Relaxed crystal structures

Co3Pt2 (Fdd2), relaxed in r2SCAN:
{"group": "Fdd2", "cell": {"a": 8.748, "b": 12.684, "c": 4.676}, "sites": [["Co", "8a", 0, 0, 0], ["Co", "16b", 0.0478, 0.1057, 0.4088], ["Pt", "16b", 0.0419, 0.1983, 0.8968]]}
